Relaxed structures from a DFT study of CH3CHNHCH3 adsorbed on Ni-terminated δ-Ni2Si(100) (axes b < a < c)

They can include metastable forms and reference structures, such as a clean host or a free molecule. Learned potentials proposed many of the starting structures, and made any amorphous part.

A slab (C3H8NNi48Si24), relaxed in rev-vdW-DF2 with the first 32 atoms held:
84
Lattice="10.2355 0 0 -0.551 10.2207 0 0 0 25" pbc="T T F"
Ni 0.311 1.679 6
Ni 7.85 4.234 6
Ni 5.154 6.789 6
Ni 2.457 9.344 6
Ni 4.737 0.949 6.646
Ni 2.041 3.504 6.646
Ni 9.58 6.059 6.646
Ni 6.883 8.614 6.646
Si 9.008 0.055 6.872
Si 6.311 2.61 6.872
Si 3.615 5.165 6.872
Si 0.918 7.72 6.872
Si 2.542 1.332 7.232
Si -0.155 3.887 7.232
Si 7.384 6.443 7.232
Si 4.687 8.998 7.232
Ni 8.507 2.226 7.459
Ni 5.81 4.782 7.459
Ni 3.114 7.337 7.459
Ni 0.417 9.892 7.459
Ni 6.777 0.401 8.104
Ni 4.081 2.956 8.104
Ni 1.384 5.511 8.104
Ni 8.923 8.067 8.104
Ni 0.762 2.154 8.508
Ni 8.3 4.709 8.508
Ni 5.604 7.264 8.508
Ni 2.907 9.819 8.508
Ni 9.268 0.329 9.154
Ni 6.571 2.884 9.154
Ni 3.874 5.439 9.154
Ni 1.178 7.994 9.154
Si 7.132 8.883 9.263
Si 4.991 1.226 9.363
Si 2.301 3.778 9.353
Si 9.848 6.327 9.355
Si 8.733 2.468 9.783
Si 6.033 5.015 9.795
Si 3.333 7.574 9.797
Si 0.647 10.125 9.787
Ni 2.776 1.58 9.938
Ni 0.082 4.134 9.936
Ni 7.62 6.686 9.893
Ni 4.913 9.243 9.918
Ni 7.163 0.855 10.539
Ni 4.495 3.394 10.537
Ni 1.801 5.951 10.541
Ni 9.353 8.471 10.573
Ni 0.356 1.724 11.041
Ni 7.903 4.285 11.027
Ni 2.509 9.408 11.032
Ni 5.17 6.81 11.073
Ni 6.857 8.588 11.455
Ni 4.756 0.904 11.607
Ni 2.029 3.489 11.584
Ni 9.547 6.061 11.597
Si 8.983 0.022 12.001
Ni 8.479 2.223 12.21
Ni 5.798 4.718 12.223
Si 7.356 6.417 12.196
Ni 3.049 7.331 12.225
Ni 0.416 9.864 12.222
Si 2.543 1.319 12.268
Si 6.245 2.489 12.334
Si -0.164 3.884 12.268
Si 3.562 5.114 12.284
Si 4.693 8.965 12.252
Si 0.794 7.646 12.364
Ni 4.048 2.922 12.904
Ni 1.354 5.476 12.908
Ni 6.883 0.264 12.965
Ni 8.78 8.112 12.967
N 7.862 8.63 14.698
C 7.146 9.951 14.697
H 7.135 7.907 14.773
H 8.469 0.489 14.906
H 5.271 9.24 15.557
H 6.096 0.763 15.723
H 9.613 9.193 15.724
C 6.042 10.004 15.746
H 9.207 7.46 15.836
C 8.791 8.477 15.846
H 8.288 8.656 16.809
H 6.429 9.858 16.773

A slab (C3H8NNi48Si24), relaxed in rev-vdW-DF2 with the first 32 atoms held:
84
Lattice="10.2355 0 0 -0.551 10.2207 0 0 0 25" pbc="T T F"
Ni 0.311 1.679 6
Ni 7.85 4.234 6
Ni 5.154 6.789 6
Ni 2.457 9.344 6
Ni 4.737 0.949 6.646
Ni 2.041 3.504 6.646
Ni 9.58 6.059 6.646
Ni 6.883 8.614 6.646
Si 9.008 0.055 6.872
Si 6.311 2.61 6.872
Si 3.615 5.165 6.872
Si 0.918 7.72 6.872
Si 2.542 1.332 7.232
Si -0.155 3.887 7.232
Si 7.384 6.443 7.232
Si 4.687 8.998 7.232
Ni 8.507 2.226 7.459
Ni 5.81 4.782 7.459
Ni 3.114 7.337 7.459
Ni 0.417 9.892 7.459
Ni 6.777 0.401 8.104
Ni 4.081 2.956 8.104
Ni 1.384 5.511 8.104
Ni 8.923 8.067 8.104
Ni 0.762 2.154 8.508
Ni 8.3 4.709 8.508
Ni 5.604 7.264 8.508
Ni 2.907 9.819 8.508
Ni 9.268 0.329 9.154
Ni 6.571 2.884 9.154
Ni 3.874 5.439 9.154
Ni 1.178 7.994 9.154
Si 4.99 1.222 9.338
Si 2.3 3.772 9.347
Si 9.837 6.333 9.353
Si 7.143 8.885 9.351
Si 8.745 2.46 9.79
Si 6.036 5.02 9.787
Si 3.333 7.585 9.791
Si 0.642 10.129 9.774
Ni 0.082 4.138 9.92
Ni 7.609 6.679 9.929
Ni 4.924 9.247 9.916
Ni 2.776 1.579 9.96
Ni 7.188 0.845 10.533
Ni 1.805 5.943 10.534
Ni 9.309 8.476 10.512
Ni 4.498 3.401 10.573
Ni 7.91 4.268 11.031
Ni 5.181 6.848 11.031
Ni 0.382 1.732 11.054
Ni 2.508 9.419 11.051
Ni 4.704 0.966 11.574
Ni 2.057 3.463 11.588
Ni 9.564 6.028 11.586
Ni 6.846 8.593 11.583
Ni 0.349 9.818 12.116
Ni 8.503 2.194 12.213
Si 6.281 2.561 12.227
Ni 5.821 4.792 12.192
Si 3.569 5.131 12.226
Ni 3.079 7.332 12.217
Si 4.652 9.02 12.25
Si -0.133 3.857 12.251
Si 7.381 6.44 12.265
Si 0.846 7.635 12.31
Si 8.373 10.199 12.281
Si 2.499 1.281 12.373
Ni 6.736 0.383 12.891
Ni 4.147 3.017 12.94
Ni 1.37 5.468 12.893
Ni 8.883 8.031 12.899
C 2.624 1.251 14.349
H 3.232 0.354 14.552
N 3.47 2.441 14.704
H 0.662 2.057 14.834
H 0.777 0.29 14.929
H 2.838 3.198 14.99
C 1.323 1.224 15.131
H 5.177 1.45 15.429
C 4.445 2.189 15.785
H 4.976 3.121 16.017
H 1.504 1.291 16.218
H 3.951 1.806 16.694

A slab (C3H8NNi48Si24), relaxed in rev-vdW-DF2 with the first 32 atoms held:
84
Lattice="10.2355 0 0 -0.551 10.2207 0 0 0 25" pbc="T T F"
Ni 0.311 1.679 6
Ni 7.85 4.234 6
Ni 5.154 6.789 6
Ni 2.457 9.344 6
Ni 4.737 0.949 6.646
Ni 2.041 3.504 6.646
Ni 9.58 6.059 6.646
Ni 6.883 8.614 6.646
Si 9.008 0.055 6.872
Si 6.311 2.61 6.872
Si 3.615 5.165 6.872
Si 0.918 7.72 6.872
Si 2.542 1.332 7.232
Si -0.155 3.887 7.232
Si 7.384 6.443 7.232
Si 4.687 8.998 7.232
Ni 8.507 2.226 7.459
Ni 5.81 4.782 7.459
Ni 3.114 7.337 7.459
Ni 0.417 9.892 7.459
Ni 6.777 0.401 8.104
Ni 4.081 2.956 8.104
Ni 1.384 5.511 8.104
Ni 8.923 8.067 8.104
Ni 0.762 2.154 8.508
Ni 8.3 4.709 8.508
Ni 5.604 7.264 8.508
Ni 2.907 9.819 8.508
Ni 9.268 0.329 9.154
Ni 6.571 2.884 9.154
Ni 3.874 5.439 9.154
Ni 1.178 7.994 9.154
Si 4.991 1.222 9.348
Si 2.3 3.77 9.337
Si 9.836 6.333 9.351
Si 7.143 8.886 9.353
Si 8.743 2.459 9.791
Si 6.036 5.02 9.787
Si 3.334 7.587 9.79
Si 0.642 10.13 9.774
Ni 0.082 4.138 9.916
Ni 7.608 6.68 9.929
Ni 4.925 9.248 9.92
Ni 2.776 1.579 9.961
Ni 7.186 0.845 10.534
Ni 1.805 5.945 10.533
Ni 9.311 8.475 10.512
Ni 4.503 3.397 10.573
Ni 7.908 4.265 11.03
Ni 5.184 6.851 11.031
Ni 0.383 1.734 11.051
Ni 2.506 9.418 11.054
Ni 4.696 0.963 11.589
Ni 2.06 3.472 11.573
Ni 9.561 6.021 11.583
Ni 6.853 8.597 11.586
Ni 0.348 9.821 12.117
Ni 8.504 2.192 12.217
Si 6.28 2.562 12.227
Si -0.13 3.853 12.25
Ni 5.821 4.793 12.191
Si 3.568 5.133 12.227
Ni 3.082 7.332 12.213
Si 7.382 6.44 12.265
Si 0.846 7.632 12.281
Si 4.657 9.018 12.251
Si 8.377 10.199 12.309
Si 2.494 1.288 12.374
Ni 6.736 0.385 12.893
Ni 4.138 3.027 12.941
Ni 1.368 5.469 12.891
Ni 8.89 8.025 12.899
C 2.456 1.413 14.35
H 1.525 1.971 14.55
N 3.595 2.326 14.706
H 2.817 9.721 14.841
H 1.047 9.738 14.933
H 4.385 1.737 14.996
C 2.5 0.115 15.135
H 2.504 3.972 15.424
C 3.285 3.288 15.783
H 4.184 3.874 16.013
H 2.554 0.302 16.222
H 2.932 2.774 16.694

A slab (C3H8NNi48Si24), relaxed in rev-vdW-DF2 with the first 32 atoms held:
84
Lattice="10.2355 0 0 -0.551 10.2207 0 0 0 25" pbc="T T F"
Ni 0.311 1.679 6
Ni 7.85 4.234 6
Ni 5.154 6.789 6
Ni 2.457 9.344 6
Ni 4.737 0.949 6.646
Ni 2.041 3.504 6.646
Ni 9.58 6.059 6.646
Ni 6.883 8.614 6.646
Si 9.008 0.055 6.872
Si 6.311 2.61 6.872
Si 3.615 5.165 6.872
Si 0.918 7.72 6.872
Si 2.542 1.332 7.232
Si -0.155 3.887 7.232
Si 7.384 6.443 7.232
Si 4.687 8.998 7.232
Ni 8.507 2.226 7.459
Ni 5.81 4.782 7.459
Ni 3.114 7.337 7.459
Ni 0.417 9.892 7.459
Ni 6.777 0.401 8.104
Ni 4.081 2.956 8.104
Ni 1.384 5.511 8.104
Ni 8.923 8.067 8.104
Ni 0.762 2.154 8.508
Ni 8.3 4.709 8.508
Ni 5.604 7.264 8.508
Ni 2.907 9.819 8.508
Ni 9.268 0.329 9.154
Ni 6.571 2.884 9.154
Ni 3.874 5.439 9.154
Ni 1.178 7.994 9.154
Si 2.302 3.769 9.321
Si 9.83 6.335 9.323
Si 5.003 1.214 9.36
Si 7.134 8.894 9.359
Si 3.353 7.59 9.733
Si 8.738 2.47 9.79
Si 6.045 5.028 9.79
Si 0.65 10.139 9.789
Ni 2.78 1.572 9.938
Ni 0.093 4.149 9.918
Ni 7.611 6.694 9.937
Ni 4.918 9.241 9.956
Ni 7.199 0.846 10.539
Ni 4.525 3.372 10.518
Ni 9.315 8.531 10.518
Ni 1.847 6.001 10.603
Ni 0.352 1.743 11.04
Ni 7.912 4.278 11.041
Ni 5.093 6.818 11.07
Ni 2.488 9.288 11.071
Ni 2.014 3.501 11.548
Ni 9.578 6.03 11.55
Ni 4.69 0.904 11.593
Ni 6.842 8.563 11.591
Si 3.583 5.102 12.07
Si 0.856 7.685 12.075
Ni 8.482 2.199 12.223
Ni 5.809 4.735 12.204
Ni 0.37 9.889 12.203
Si 2.511 1.322 12.273
Si 6.237 2.513 12.296
Si -0.155 3.884 12.266
Si 7.374 6.41 12.272
Si 4.65 8.955 12.285
Si 8.364 10.194 12.293
Ni 3.056 7.282 12.584
Ni 6.727 0.347 12.899
Ni 4.032 2.939 12.863
Ni 8.908 8.015 12.863
Ni 1.367 5.494 12.973
C 2.809 7.012 14.555
N 1.825 5.94 14.838
H 3.807 6.638 14.833
H 1.486 8.705 14.916
H 3.21 9.078 15.073
H 3.16 4.354 15.196
H 0.98 6.353 15.249
C 2.454 8.305 15.264
C 2.313 4.845 15.699
H 1.513 4.105 15.83
H 2.39 8.148 16.359
H 2.643 5.227 16.68

A slab (C3H8NNi48Si24), relaxed in rev-vdW-DF2 with the first 32 atoms held:
84
Lattice="10.2355 0 0 -0.551 10.2207 0 0 0 25" pbc="T T F"
Ni 0.311 1.679 6
Ni 7.85 4.234 6
Ni 5.154 6.789 6
Ni 2.457 9.344 6
Ni 4.737 0.949 6.646
Ni 2.041 3.504 6.646
Ni 9.58 6.059 6.646
Ni 6.883 8.614 6.646
Si 9.008 0.055 6.872
Si 6.311 2.61 6.872
Si 3.615 5.165 6.872
Si 0.918 7.72 6.872
Si 2.542 1.332 7.232
Si -0.155 3.887 7.232
Si 7.384 6.443 7.232
Si 4.687 8.998 7.232
Ni 8.507 2.226 7.459
Ni 5.81 4.782 7.459
Ni 3.114 7.337 7.459
Ni 0.417 9.892 7.459
Ni 6.777 0.401 8.104
Ni 4.081 2.956 8.104
Ni 1.384 5.511 8.104
Ni 8.923 8.067 8.104
Ni 0.762 2.154 8.508
Ni 8.3 4.709 8.508
Ni 5.604 7.264 8.508
Ni 2.907 9.819 8.508
Ni 9.268 0.329 9.154
Ni 6.571 2.884 9.154
Ni 3.874 5.439 9.154
Ni 1.178 7.994 9.154
Si 7.134 8.88 9.258
Si 4.99 1.229 9.357
Si 2.301 3.778 9.353
Si 9.845 6.326 9.358
Si 8.73 2.469 9.781
Si 6.033 5.017 9.794
Si 3.334 7.573 9.798
Si 0.647 10.13 9.783
Ni 2.776 1.582 9.939
Ni 0.08 4.133 9.937
Ni 7.619 6.686 9.903
Ni 4.913 9.245 9.905
Ni 4.497 3.396 10.54
Ni 1.8 5.95 10.538
Ni 7.162 0.852 10.563
Ni 9.363 8.471 10.553
Ni 0.357 1.726 11.04
Ni 7.902 4.286 11.027
Ni 2.502 9.404 11.032
Ni 5.172 6.811 11.079
Ni 6.856 8.595 11.448
Ni 4.744 0.911 11.6
Ni 2.027 3.493 11.585
Ni 9.537 6.065 11.6
Si 8.984 0.029 11.983
Ni 8.482 2.228 12.209
Ni 5.796 4.718 12.227
Si 7.346 6.422 12.213
Ni 3.047 7.33 12.227
Si 4.679 8.971 12.227
Ni 0.408 9.862 12.226
Si 2.538 1.32 12.27
Si 6.241 2.491 12.344
Si -0.165 3.888 12.269
Si 3.559 5.115 12.289
Si 0.789 7.648 12.325
Ni 4.044 2.924 12.905
Ni 1.348 5.482 12.905
Ni 6.836 0.293 12.962
Ni 8.71 8.136 12.966
C 7.722 8.566 14.644
H 6.889 7.854 14.744
N 7.085 9.924 14.71
H 8.391 0.388 14.849
H 9.594 9.069 15.648
H 5.277 9.384 15.65
H 9.177 7.344 15.685
C 8.758 8.359 15.744
H 6.293 0.874 15.845
C 6.12 10.063 15.829
H 8.324 8.473 16.756
H 6.58 9.827 16.802
